Relaxed point defects in Mg2SbBiK2 (P4mm)

Each is one defect in a periodic cell, named by the atoms that it adds and removes. Nearby atoms may have rearranged, and its site needn't be the most stable one. Unless it was free, the lattice is the bulk crystal's, which may come from another functional.

K in place of one Sb atom (Bi8K17Mg16Sb7, charge -3, atomic moments summing to 0.4 μB), relaxed in r2SCAN:
48
Lattice="0 9.7226 -8.3154 9.7226 0 -8.3154 -9.7226 0 -8.3154" pbc="T T T"
K -0.012 4.862 -19.651
K -4.859 9.705 -19.651
K 0.001 9.715 -18.943
Bi -2.428 7.293 -18.356
Bi 2.423 7.299 -18.375
Mg 2.393 4.802 -16.752
Mg 4.921 7.33 -16.752
Mg -2.391 4.805 -16.735
Mg -4.917 7.331 -16.734
Mg -0.001 7.241 -16.569
Mg -2.477 9.718 -16.567
Mg 0.016 2.177 -16.499
Mg 7.544 9.706 -16.496
Sb -4.862 4.86 -15.12
Sb 4.865 4.859 -15.132
Sb 0.005 4.843 -15.036
Sb 0.001 9.719 -15.018
Sb 4.876 9.717 -15.036
K -2.449 7.272 -13.864
K 0.005 0.012 -13.765
K -2.591 2.589 -13.774
K 2.603 2.605 -13.759
K -7.136 7.129 -13.77
K 7.126 7.121 -13.757
K 2.448 7.273 -13.848
K 4.862 0.01 -11.335
K -4.859 4.86 -11.314
K 0.014 4.86 -11.334
K 4.865 4.858 -11.333
K 0.002 9.72 -11.28
Bi 7.274 2.448 -10.191
Bi -7.264 2.454 -10.241
Bi -2.453 7.266 -10.24
Bi 2.454 7.268 -10.194
Bi -2.417 2.416 -10.063
Bi 2.428 2.424 -10.045
Mg -4.916 2.389 -8.437
Mg 4.916 2.389 -8.421
Mg -2.388 4.916 -8.438
Mg 2.391 4.914 -8.42
Mg 2.478 -0.001 -8.254
Mg 0.003 2.474 -8.253
Mg -7.541 0.013 -8.183
Mg -0.011 7.545 -8.176
Sb -4.879 0.004 -6.718
Sb -0.004 4.874 -6.72
K -2.445 2.446 -5.529
K 2.448 2.448 -5.549

K in place of one Bi atom (Bi7K17Mg16Sb8, charge +2), relaxed in r2SCAN:
48
Lattice="0 9.7226 -8.3154 9.7226 0 -8.3154 -9.7226 0 -8.3154" pbc="T T T"
K -0.211 9.506 -19.687
K 5.075 9.511 -19.696
K -0.002 4.866 -19.556
K -4.854 9.716 -19.556
Bi 2.433 7.458 -18.353
Bi -2.429 7.291 -18.295
Mg -0.07 2.428 -16.682
Mg 2.435 4.934 -16.683
Mg -7.293 9.647 -16.684
Mg -2.46 4.853 -16.608
Mg -4.867 7.258 -16.609
Mg 0.01 7.324 -16.609
Mg 4.856 7.327 -16.593
Sb 0.011 0.006 -15.019
Sb 0.002 4.862 -15.035
Sb 4.856 4.853 -15.018
Sb -4.847 4.872 -14.894
Sb -0.009 9.71 -14.894
Sb 4.872 9.714 -14.881
K 2.435 2.428 -14.298
K -2.433 7.297 -13.794
K 7.291 7.293 -13.762
K -2.387 2.431 -13.709
K 2.431 7.25 -13.71
K -7.288 7.339 -13.707
K -0.229 5.092 -11.395
K 5.081 5.073 -11.371
K -4.85 4.874 -11.249
K -0.01 9.71 -11.25
K 2.399 2.464 -10.946
Bi -7.289 2.429 -10.014
Bi -2.26 2.432 -10.036
Bi 7.13 2.431 -10.036
Bi 2.43 7.119 -10.038
Bi -2.433 7.295 -9.976
Mg -4.785 2.433 -8.368
Mg -2.397 0.006 -8.294
Mg 7.259 0.007 -8.277
Mg -2.397 4.858 -8.28
Mg 0.005 7.259 -8.28
Mg 2.434 0.006 -8.104
Mg -0.006 2.432 -8.091
Mg 4.859 2.428 -8.103
Mg 2.432 4.866 -8.091
Sb -4.859 -0.001 -6.721
Sb -0.009 4.872 -6.565
K -2.477 2.428 -5.391
K 2.433 2.43 -5.332

K in place of one Bi atom (Bi7K17Mg16Sb8, charge -2, atomic moments summing to 0.7 μB), relaxed in r2SCAN:
48
Lattice="0 9.7226 -8.3154 9.7226 0 -8.3154 -9.7226 0 -8.3154" pbc="T T T"
Sb -0.01 9.712 -23.374
K -0.088 9.632 -19.601
K 4.971 9.55 -19.621
K -0.009 4.884 -19.507
K -4.839 9.71 -19.509
Bi -2.413 7.309 -18.255
Bi 2.449 7.359 -18.31
Mg -0.073 2.417 -16.731
Mg 2.434 4.907 -16.697
Mg -7.306 9.647 -16.732
Mg -2.489 4.827 -16.57
Mg -4.895 7.232 -16.57
Mg 0.038 7.346 -16.557
Mg 4.842 7.33 -16.524
Sb 4.842 4.842 -14.983
Sb -0.009 4.852 -15.019
Sb -4.873 9.715 -15.021
Sb -4.86 4.863 -14.864
Sb -0.007 9.717 -14.878
Sb 4.925 9.657 -14.788
K 2.388 2.387 -14.319
K -2.435 7.29 -13.775
K -2.401 2.404 -13.719
K -7.32 7.324 -13.717
K 2.43 7.292 -13.735
K 7.323 7.327 -13.675
K -0.177 4.972 -11.311
K 5.079 5.074 -11.325
K -4.854 4.869 -11.226
K -0.031 9.69 -11.224
K 2.581 2.595 -11.057
Bi -7.297 2.423 -10.04
Bi -2.362 2.448 -9.998
Bi 7.184 2.42 -10.03
Bi 2.42 7.177 -10.03
Bi -2.449 7.274 -9.961
Mg 2.5 0.243 -8.357
Mg -4.814 2.434 -8.384
Mg 0.238 2.502 -8.356
Mg 4.656 2.361 -8.296
Mg 2.357 4.656 -8.29
Mg -2.378 0.039 -8.243
Mg 7.227 0.006 -8.248
Mg -2.395 4.842 -8.211
Mg 0.005 7.227 -8.248
Sb -0.07 4.93 -6.469
K -2.431 2.43 -5.418
K 2.418 2.418 -5.398

K in place of one Bi atom (Bi7K17Mg16Sb8, charge -4), relaxed in r2SCAN:
48
Lattice="0 9.7226 -8.3154 9.7226 0 -8.3154 -9.7226 0 -8.3154" pbc="T T T"
Sb -0.004 9.719 -23.352
K -0.133 9.547 -19.626
K 4.956 9.634 -19.613
K -0.018 4.87 -19.521
K -4.841 9.7 -19.529
Bi -2.435 7.279 -18.284
Bi 2.411 7.353 -18.32
Mg -0.048 2.43 -16.728
Mg 2.431 4.908 -16.736
Mg -7.293 9.661 -16.744
Mg 4.82 7.359 -16.557
Mg -2.489 4.841 -16.529
Mg -4.883 7.231 -16.545
Mg 0.011 7.338 -16.53
Sb 4.871 4.864 -15.056
Sb 0.02 4.841 -15.018
Sb -4.795 4.942 -14.767
Sb -0.082 9.641 -14.757
Sb 4.887 9.688 -14.845
K 2.463 2.421 -14.34
K -2.427 2.416 -13.743
K -7.302 7.324 -13.73
K -2.458 7.31 -13.692
K 2.451 7.267 -13.737
K 7.268 7.293 -13.716
K -0.164 5.049 -11.329
K 4.98 4.957 -11.303
K -4.839 4.885 -11.176
K -0.023 9.707 -11.173
K 2.269 2.48 -11.139
Bi -7.287 2.424 -10.058
Bi -2.32 2.425 -10.019
Bi 7.231 2.44 -9.995
Bi 2.43 7.205 -10.01
Bi -2.44 7.306 -9.938
Mg 4.518 2.442 -8.466
Mg 2.391 0.302 -8.433
Mg -4.788 2.431 -8.442
Mg 0.287 2.415 -8.352
Mg 2.433 4.568 -8.39
Mg -2.368 0.014 -8.232
Mg 7.224 0.04 -8.233
Mg -2.363 4.832 -8.243
Mg 0.026 7.234 -8.233
Sb -4.873 0.017 -6.74
Sb -0.055 4.917 -6.499
K -2.47 2.445 -5.409
K 2.441 2.428 -5.426

K in place of one Bi atom (Bi7K17Mg16Sb8, charge +3, atomic moments summing to 0.4 μB), relaxed in r2SCAN:
48
Lattice="0 9.7226 -8.3154 9.7226 0 -8.3154 -9.7226 0 -8.3154" pbc="T T T"
K -0.227 9.493 -19.712
K 5.088 9.498 -19.718
K 0.002 4.861 -19.583
K -4.859 9.721 -19.582
Bi 2.432 7.459 -18.367
Bi -2.428 7.291 -18.325
Mg -0.054 2.428 -16.674
Mg 2.434 4.917 -16.675
Mg -7.294 9.666 -16.675
Mg -2.441 4.873 -16.634
Mg -4.847 7.28 -16.634
Mg -0.01 7.304 -16.634
Mg 4.876 7.308 -16.626
Mg -2.418 9.71 -16.635
Mg 7.279 9.71 -16.627
Mg 2.434 9.555 -16.342
Sb 0.005 0.004 -15.035
Sb 0.002 4.861 -15.042
Sb 4.858 4.859 -15.035
Sb -4.846 4.875 -14.917
Sb -0.013 9.708 -14.917
Sb 4.876 9.711 -14.903
K 2.432 2.43 -14.226
K -2.432 7.295 -13.79
K 7.292 7.293 -13.775
K -2.343 2.435 -13.687
K 2.428 7.205 -13.688
K -7.287 7.383 -13.686
K -0.234 5.096 -11.411
K 5.092 5.089 -11.396
K -4.86 4.862 -11.268
K 2.412 2.448 -10.729
Bi -2.262 2.432 -10.051
Bi 7.128 2.431 -10.052
Bi 2.431 7.123 -10.052
Bi -7.29 2.43 -10.023
Bi -2.432 7.294 -10.012
Mg -4.804 2.434 -8.359
Mg -2.416 4.877 -8.313
Mg -0.014 7.279 -8.313
Mg -0.175 2.431 -8.02
Mg 5.031 2.429 -8.028
Mg 2.431 5.036 -8.021
Sb -4.861 0.001 -6.728
Sb -0.012 4.876 -6.589
K -2.52 2.427 -5.37
K 2.432 2.431 -5.341
K 0.001 -0.001 -2.953

K in place of one Bi atom (Bi7K17Mg16Sb8, charge +1, atomic moments summing to 0.3 μB), relaxed in r2SCAN:
48
Lattice="0 9.7226 -8.3154 9.7226 0 -8.3154 -9.7226 0 -8.3154" pbc="T T T"
K 5.058 9.529 -19.652
K -0.199 9.521 -19.644
K -0.009 4.872 -19.529
K -4.849 9.711 -19.529
Bi 2.451 7.412 -18.351
Bi -2.429 7.292 -18.261
Mg -0.062 2.428 -16.684
Mg 2.435 4.926 -16.683
Mg -7.295 9.658 -16.684
Mg -2.472 4.827 -16.601
Mg -4.893 7.248 -16.602
Mg 0.035 7.336 -16.601
Mg 4.863 7.32 -16.562
Sb 0.019 0.018 -14.996
Sb -4.904 4.818 -14.971
Sb 4.844 4.844 -14.996
Sb -0.002 4.866 -15.016
Sb -4.857 9.719 -15.018
Sb 4.921 9.664 -14.811
K 2.433 2.429 -14.297
K -2.432 7.295 -13.823
K -2.418 2.432 -13.722
K -7.291 7.307 -13.721
K 2.432 7.281 -13.722
K 7.292 7.294 -13.705
K -4.85 4.875 -11.27
K -0.203 5.064 -11.343
K 5.066 5.06 -11.329
K -0.01 9.711 -11.27
K 2.418 2.445 -10.989
Bi -7.29 2.431 -10.015
Bi -2.312 2.45 -10.035
Bi 7.178 2.412 -10.036
Bi 2.413 7.171 -10.036
Bi -2.431 7.293 -9.965
Mg -4.796 2.434 -8.369
Mg -2.387 0.034 -8.287
Mg 7.266 0 -8.248
Mg 2.547 0.07 -8.193
Mg 4.795 2.316 -8.196
Mg 0.064 2.548 -8.19
Mg 2.315 4.797 -8.187
Mg -2.404 4.863 -8.248
Mg -0.001 7.266 -8.248
Sb 0.043 0.043 -6.656
Sb -0.061 4.924 -6.493
K -2.443 2.431 -5.405
K 2.431 2.432 -5.35

K in place of one Bi atom (Bi7K17Mg16Sb8, charge -1, atomic moments summing to 0.4 μB), relaxed in r2SCAN:
48
Lattice="0 9.7226 -8.3154 9.7226 0 -8.3154 -9.7226 0 -8.3154" pbc="T T T"
Sb -0.02 9.702 -23.409
K 4.933 9.527 -19.653
K -0.015 9.707 -19.57
K -0.006 4.877 -19.494
K -4.845 9.713 -19.495
Bi -2.391 7.33 -18.263
Bi 2.471 7.327 -18.31
Mg -0.098 2.409 -16.729
Mg 2.423 4.875 -16.676
Mg -7.315 9.622 -16.73
Mg -2.494 4.831 -16.608
Mg -4.892 7.227 -16.609
Mg 0.055 7.337 -16.599
Mg 7.22 9.688 -16.581
Mg 4.851 7.288 -16.519
Sb -4.902 4.821 -14.953
Sb -0.035 4.849 -15.038
Sb 4.811 4.811 -14.956
Sb -4.876 9.688 -15.039
Sb 4.959 9.587 -14.729
K 2.342 2.341 -14.241
K -2.43 7.294 -13.833
K -2.374 2.385 -13.696
K 2.406 7.283 -13.747
K -7.339 7.351 -13.695
K 7.366 7.371 -13.643
K 5.196 5.188 -11.433
K -4.876 4.848 -11.267
K -0.202 4.935 -11.34
K -0.043 9.677 -11.266
K 2.847 2.858 -10.937
Bi -7.325 2.395 -10.042
Bi 7.115 2.409 -10.043
Bi -2.396 2.47 -9.995
Bi 2.409 7.108 -10.044
Bi -2.468 7.255 -9.993
Mg -4.847 2.423 -8.362
Mg -2.386 0.055 -8.284
Mg 2.617 0.189 -8.336
Mg 0.184 2.62 -8.334
Mg -0.036 7.22 -8.266
Mg -2.436 4.851 -8.204
Mg 4.746 2.24 -8.144
Mg 2.236 4.745 -8.137
Sb 0.057 0.057 -6.703
Sb -0.14 4.966 -6.408
K -2.44 2.406 -5.432
K 2.405 2.406 -5.387

Mg in place of one Sb atom (Bi8K16Mg17Sb7, charge +5), relaxed in r2SCAN:
48
Lattice="0 9.7226 -8.3154 9.7226 0 -8.3154 -9.7226 0 -8.3154" pbc="T T T"
K 0.014 4.914 -19.608
K 4.807 9.71 -19.608
Bi -2.47 7.249 -18.367
Bi 2.473 7.248 -18.36
Mg -0.003 7.28 -16.672
Mg -2.443 9.716 -16.673
Mg 0.002 2.953 -16.593
Mg -6.77 9.72 -16.598
Mg 6.772 9.72 -16.598
Mg -2.457 4.933 -16.525
Mg 2.453 4.935 -16.524
Mg -4.788 7.262 -16.527
Mg 4.789 7.269 -16.526
Sb -4.861 4.859 -14.938
Sb 4.864 4.86 -14.945
Sb -0.007 4.982 -14.826
Sb -4.74 9.713 -14.828
K -2.541 2.538 -13.672
K 2.546 2.542 -13.684
K -7.183 7.182 -13.675
K 7.182 7.178 -13.686
K -2.428 7.295 -13.675
K 2.433 7.293 -13.682
K 0 9.705 -12.005
K -4.803 0.008 -11.291
K -0.009 4.802 -11.289
K -4.86 4.859 -11.236
K 4.864 4.859 -11.237
K 0.002 -0.001 -11.102
Bi 2.473 2.47 -10.052
Bi -2.472 2.47 -10.046
Bi -7.443 2.279 -9.838
Bi 7.449 2.276 -9.84
Bi -2.279 7.44 -9.841
Bi 2.282 7.441 -9.845
Mg 2.443 0.002 -8.358
Mg 0.005 2.442 -8.358
Mg 0.003 6.772 -8.286
Mg -4.786 2.449 -8.209
Mg 4.791 2.457 -8.211
Mg -2.45 4.786 -8.211
Mg 2.46 4.787 -8.212
Sb 0.001 0 -6.905
Sb 4.741 0.006 -6.514
Sb 0.008 4.742 -6.516
K -2.425 2.427 -5.368
K 2.423 2.423 -5.359
Mg 0.001 0.005 -0.762

One Bi vacancy (Bi15K32Mg32Sb16, charge +3), relaxed in r2SCAN:
95
Lattice="9.7226 9.7226 -8.3154 9.7226 -9.7226 -8.3154 -9.7226 9.7226 -8.3154" pbc="T T T"
K 7.304 7.305 -22.079
K 12.152 7.284 -22.098
K 7.284 12.152 -22.098
K 4.852 4.851 -19.574
K 9.718 4.856 -19.598
K 9.605 9.606 -19.634
K 4.856 9.718 -19.598
Bi 12.154 2.431 -18.358
Bi 7.265 7.265 -18.362
Bi 2.431 12.154 -18.358
Bi 2.432 2.43 -18.319
Bi 7.287 2.431 -18.335
Bi 2.431 7.286 -18.334
Mg 9.674 7.24 -16.666
Mg 7.239 9.674 -16.666
Mg 7.278 0.017 -16.623
Mg 12.153 0.019 -16.604
Mg 17.028 0.017 -16.623
Mg 4.865 2.431 -16.629
Mg 9.718 2.431 -16.645
Mg 14.589 2.431 -16.645
Mg 7.278 4.844 -16.623
Mg 12.153 4.843 -16.604
Mg 2.43 4.865 -16.629
Mg 0.017 7.279 -16.623
Mg 4.844 7.278 -16.623
Mg 2.43 9.718 -16.645
Mg 0.019 12.153 -16.604
Mg 4.843 12.153 -16.604
Mg 2.43 14.589 -16.645
Mg 0.017 17.028 -16.623
Sb 0.003 0.003 -14.983
Sb 4.856 0.004 -14.982
Sb 9.723 -0.009 -15.005
Sb 14.582 -0.01 -15.005
Sb 0.003 4.858 -14.983
Sb 4.857 4.857 -14.983
Sb 9.723 4.871 -15.005
Sb -0.01 9.724 -15.004
Sb 4.87 9.723 -15.005
Sb -0.01 14.582 -15.005
K 2.43 2.429 -13.913
K 7.278 -2.418 -13.762
K 7.299 2.43 -13.782
K 12.153 2.43 -13.761
K -2.418 7.278 -13.762
K 2.43 7.299 -13.782
K 7.278 7.278 -13.763
K 2.429 12.153 -13.761
K 12.151 7.162 -13.65
K 12.153 -2.301 -13.65
K -2.301 12.154 -13.65
K 7.161 12.153 -13.65
K 4.868 -4.867 -11.283
K 9.735 -4.871 -11.258
K 4.98 -0.118 -11.32
K 9.73 -0.005 -11.283
K -4.867 4.868 -11.283
K 9.73 4.867 -11.283
K -0.117 4.98 -11.319
K 4.979 4.979 -11.319
K -4.871 9.735 -11.258
K -0.005 9.73 -11.283
K 4.868 9.73 -11.283
Bi 2.431 -2.377 -10.073
Bi -2.377 2.431 -10.073
Bi 7.239 2.431 -10.072
Bi 2.431 7.239 -10.073
Bi 7.299 -7.291 -10.019
Bi 7.319 -2.457 -10.046
Bi -7.292 7.298 -10.019
Bi -2.457 7.319 -10.047
Bi 7.319 7.319 -10.047
Mg 7.344 4.91 -8.35
Mg 4.91 7.345 -8.35
Mg 9.72 -7.292 -8.313
Mg 7.305 -4.878 -8.307
Mg 4.91 -2.483 -8.349
Mg 7.344 -0.049 -8.349
Mg -2.484 4.91 -8.35
Mg -4.878 7.306 -8.307
Mg -0.049 7.345 -8.349
Mg -7.292 9.719 -8.313
Mg 2.431 -0.332 -8.081
Mg -0.333 2.431 -8.081
Mg 5.194 2.43 -8.08
Mg 2.43 5.195 -8.08
Sb 4.859 -4.852 -6.689
Sb 0.012 0.013 -6.698
Sb 4.848 0.012 -6.696
Sb 0.011 4.848 -6.697
Sb 4.848 4.849 -6.697
Sb -4.852 4.859 -6.689
K 2.429 2.431 -5.358
K 0.013 0.012 -2.944

Sb in place of one Mg atom (Bi16K32Mg31Sb17, charge +3), relaxed in r2SCAN:
96
Lattice="9.7226 9.7226 -8.3154 9.7226 -9.7226 -8.3154 -9.7226 9.7226 -8.3154" pbc="T T T"
Sb 9.705 9.723 -23.333
K 7.253 7.256 -22.059
K 12.152 7.247 -22.041
K 4.919 4.915 -19.619
K 9.727 4.873 -19.59
K 4.857 9.724 -19.587
Bi 7.299 2.447 -18.373
Bi 12.154 2.431 -18.336
Bi 2.432 2.494 -18.34
Bi 2.432 7.255 -18.341
Bi 7.299 7.304 -18.349
Bi 7.3 12.143 -18.349
Bi 2.432 12.192 -18.341
Bi 2.432 16.952 -18.34
Mg 12.153 0 -16.627
Mg 9.727 2.442 -16.63
Mg 14.578 2.442 -16.629
Mg 4.952 2.531 -16.628
Mg 7.313 4.889 -16.624
Mg 12.153 4.866 -16.62
Mg 4.876 7.299 -16.622
Mg 9.727 7.298 -16.627
Mg 2.428 9.723 -16.616
Mg 7.297 9.723 -16.626
Mg 4.877 12.146 -16.622
Mg 2.431 4.931 -16.524
Mg 2.431 14.514 -16.524
Sb 4.877 0 -15.02
Sb 9.689 0 -15.008
Sb 14.614 -0.001 -15.007
Sb -0.013 4.873 -14.965
Sb 4.872 4.872 -14.964
Sb 9.728 4.865 -14.998
Sb 14.575 4.866 -14.998
Sb -0.001 9.723 -15.005
Sb 4.859 9.722 -15.007
Sb -0.013 14.573 -14.965
K 12.152 -2.428 -13.757
K 12.153 2.428 -13.757
K 7.329 -2.469 -13.744
K -2.469 2.467 -13.744
K 2.429 2.475 -13.724
K 7.329 2.468 -13.745
K -2.443 7.297 -13.748
K 2.43 7.321 -13.72
K 7.302 7.296 -13.748
K -2.444 12.148 -13.748
K 2.429 12.124 -13.72
K 4.859 -4.85 -11.273
K 9.667 -4.809 -11.303
K 0.006 0.002 -11.253
K 4.858 0.002 -11.251
K 9.729 0.001 -11.272
K -4.803 4.81 -11.303
K 9.666 4.811 -11.301
K 0.004 4.852 -11.274
K 4.858 4.853 -11.273
K -4.823 9.723 -11.312
K 0.015 9.724 -11.296
K 4.848 9.724 -11.297
K 9.687 9.724 -11.312
Bi 7.286 -7.276 -10.057
Bi -2.423 7.277 -10.058
Bi 7.286 7.278 -10.058
Bi 2.432 -2.431 -10.033
Bi 7.288 -2.418 -10.032
Bi 2.432 2.431 -10.032
Bi 7.287 2.42 -10.033
Bi 2.432 7.293 -10.02
Mg -2.373 9.723 -8.407
Mg 7.233 9.723 -8.405
Mg 9.632 -7.192 -8.311
Mg 7.269 -4.833 -8.307
Mg 4.857 -2.424 -8.311
Mg 9.71 -2.422 -8.306
Mg 2.431 -0.001 -8.307
Mg 7.285 0.001 -8.309
Mg 0.005 2.424 -8.311
Mg 4.857 2.425 -8.311
Mg 9.709 2.423 -8.306
Mg -2.408 4.835 -8.308
Mg 7.269 4.836 -8.308
Mg 2.431 4.858 -8.304
Mg -4.77 7.191 -8.312
Mg 9.632 7.193 -8.311
Mg 0.006 7.278 -8.314
Mg 4.856 7.279 -8.314
Sb -7.292 9.722 -8.341
Sb 0.001 -0.001 -6.682
Sb 4.858 0 -6.681
Sb 0.007 4.855 -6.682
Sb 4.854 4.856 -6.683
Sb -4.85 4.85 -6.649
K 2.429 -2.426 -5.469
K 2.43 2.425 -5.468
K -2.42 2.426 -5.433

Bi in place of one K atom (Bi17K31Mg32Sb16, charge +2), relaxed in r2SCAN:
96
Lattice="9.7226 9.7226 -8.3154 9.7226 -9.7226 -8.3154 -9.7226 9.7226 -8.3154" pbc="T T T"
K 7.284 7.282 -22.096
K 7.286 12.157 -22.102
K 9.724 4.844 -19.675
K 4.849 9.723 -19.675
K 4.851 4.846 -19.628
Bi 7.385 7.38 -18.471
Bi 7.294 2.445 -18.402
Bi 12.155 2.443 -18.407
Bi 2.454 7.291 -18.404
Bi 2.451 12.152 -18.403
Bi 2.411 2.404 -18.319
Mg 4.881 2.431 -16.659
Mg 9.726 2.421 -16.685
Mg 14.572 2.427 -16.668
Mg 7.348 4.846 -16.67
Mg 12.106 4.844 -16.676
Mg 2.439 4.876 -16.661
Mg 4.853 7.343 -16.67
Mg 2.429 9.721 -16.683
Mg 4.851 12.101 -16.669
Mg 2.435 14.565 -16.658
Mg 2.469 -0.003 -16.586
Mg 16.984 -0.005 -16.59
Mg 0.003 2.462 -16.59
Mg 9.727 7.298 -16.624
Mg 7.302 9.721 -16.622
Mg 0.001 16.977 -16.586
Sb 9.725 -0.004 -15.054
Sb 4.913 4.906 -15.079
Sb 0.002 9.721 -15.053
Sb 4.892 -0.003 -15.013
Sb 14.558 -0.004 -15.016
Sb 0.004 4.887 -15.017
Sb 9.729 4.871 -15.024
Sb 4.877 9.721 -15.021
Sb 0.001 14.553 -15.013
Sb 0.002 -0.002 -14.841
K 2.436 -2.438 -13.783
K 7.309 -2.432 -13.787
K 12.141 -2.432 -13.79
K 2.437 2.435 -13.779
K 7.309 2.427 -13.786
K 12.144 2.426 -13.792
K -2.429 7.3 -13.792
K 2.43 7.303 -13.789
K -2.429 12.134 -13.788
K 2.429 12.135 -13.787
K 7.305 7.296 -13.74
K 12.151 7.292 -13.743
K 4.881 0.001 -11.36
K 0.003 4.876 -11.359
K 4.883 -4.882 -11.319
K 9.73 -4.868 -11.289
K 9.729 0.001 -11.327
K -4.874 4.876 -11.315
K 4.879 4.873 -11.316
K 9.727 4.862 -11.286
K -4.86 9.719 -11.287
K 0.001 9.719 -11.327
K 4.87 9.716 -11.288
Bi 0.002 -0.002 -11.145
Bi 2.345 -2.345 -10.159
Bi -2.339 2.34 -10.156
Bi 2.344 2.34 -10.163
Bi 7.282 -2.433 -10.092
Bi 7.279 2.428 -10.087
Bi -2.43 7.274 -10.088
Bi 2.432 7.271 -10.089
Bi 7.322 -7.322 -10.009
Bi -7.313 7.313 -10.001
Bi 7.319 7.311 -10.006
Mg 7.295 -4.85 -8.352
Mg 4.878 -2.384 -8.361
Mg 9.727 -2.428 -8.356
Mg 7.301 -0.004 -8.37
Mg 4.875 2.376 -8.355
Mg 9.725 2.425 -8.353
Mg -2.378 4.873 -8.354
Mg 2.381 4.869 -8.354
Mg 0.002 7.294 -8.368
Mg -2.424 9.72 -8.352
Mg 2.429 9.718 -8.357
Mg 2.427 -0.002 -8.31
Mg 0.004 2.423 -8.308
Mg 7.291 4.842 -8.345
Mg -4.843 7.286 -8.343
Mg 4.847 7.285 -8.347
Sb 4.82 -4.822 -6.771
Sb -4.813 4.813 -6.762
Sb 4.818 4.811 -6.763
Sb 0.003 -0.002 -6.676
Sb 4.851 -0.007 -6.709
Sb 0.001 4.845 -6.706
K -2.42 2.418 -5.421
K 2.426 2.417 -5.424
K 0.006 -0.004 -2.973

One Sb vacancy (Bi16K32Mg32Sb15, charge +3), relaxed in r2SCAN:
95
Lattice="9.7226 9.7226 -8.3154 9.7226 -9.7226 -8.3154 -9.7226 9.7226 -8.3154" pbc="T T T"
K 7.161 7.16 -22.04
K 4.874 4.874 -19.586
K 9.724 4.857 -19.568
K 4.857 9.723 -19.568
Bi 7.298 7.297 -18.362
Bi 2.431 2.431 -18.33
Bi 7.29 2.433 -18.347
Bi 12.157 2.434 -18.347
Bi 2.434 7.289 -18.347
Bi 2.434 12.156 -18.347
Mg 9.723 2.433 -16.616
Mg 4.928 2.481 -16.595
Mg 14.518 2.481 -16.595
Mg 2.482 4.928 -16.594
Mg 7.311 4.875 -16.638
Mg 12.135 4.875 -16.638
Mg 4.876 7.31 -16.638
Mg 9.723 7.286 -16.631
Mg 2.434 9.723 -16.616
Mg 7.286 9.723 -16.631
Mg 4.876 12.134 -16.638
Mg 2.482 14.517 -16.595
Sb 4.828 0 -14.963
Sb 9.722 -0.001 -14.994
Sb 14.617 0 -14.963
Sb 0 4.828 -14.963
Sb 4.889 4.888 -14.984
Sb 9.723 4.865 -15.01
Sb -0.001 9.721 -14.994
Sb 4.866 9.722 -15.009
Sb 0 14.616 -14.963
K 7.304 7.303 -13.772
K 2.562 -2.563 -13.724
K 7.306 -2.438 -13.749
K 12.138 -2.436 -13.749
K 7.306 2.434 -13.749
K 12.137 2.435 -13.749
K -2.562 2.561 -13.724
K 2.562 2.562 -13.725
K -2.437 7.306 -13.749
K 2.435 7.306 -13.749
K -2.436 12.137 -13.749
K 2.436 12.137 -13.749
K 9.724 -4.739 -11.392
K 9.724 4.739 -11.392
K -4.738 9.723 -11.391
K 4.741 9.723 -11.391
K 4.85 -4.849 -11.27
K 4.868 0 -11.253
K 9.724 0 -11.274
K -4.848 4.849 -11.27
K 4.851 4.85 -11.269
K 0.001 4.867 -11.252
K 0.001 9.723 -11.274
K 0.002 0.001 -11.076
Bi 7.292 -7.291 -10.014
Bi 2.427 -2.426 -10.047
Bi 7.29 -2.434 -10.032
Bi -2.426 2.427 -10.047
Bi 2.427 2.426 -10.047
Bi 7.291 2.434 -10.032
Bi -7.291 7.292 -10.014
Bi -2.434 7.29 -10.032
Bi 2.435 7.29 -10.031
Bi 7.292 7.292 -10.014
Mg 9.723 -6.931 -8.556
Mg 9.723 6.929 -8.558
Mg -6.931 9.722 -8.556
Mg 6.93 9.723 -8.557
Mg 7.241 -4.795 -8.28
Mg 4.848 -2.412 -8.323
Mg 9.723 -2.409 -8.342
Mg 2.436 0 -8.315
Mg 7.288 0 -8.302
Mg 0 2.436 -8.315
Mg 4.848 2.411 -8.323
Mg 9.723 2.408 -8.341
Mg -2.412 4.848 -8.323
Mg 2.412 4.848 -8.323
Mg 7.241 4.795 -8.28
Mg -4.795 7.241 -8.28
Mg 4.795 7.24 -8.279
Mg 0 7.288 -8.301
Mg -2.408 9.722 -8.342
Mg 2.409 9.723 -8.341
Sb 4.834 -4.835 -6.669
Sb 0 0 -6.713
Sb 4.857 -0.001 -6.694
Sb -4.835 4.834 -6.67
Sb 4.834 4.833 -6.669
Sb 0 4.856 -6.694
K 2.418 -2.419 -5.457
K -2.419 2.418 -5.457
K 2.418 2.418 -5.457
K 0.001 0 -3.029
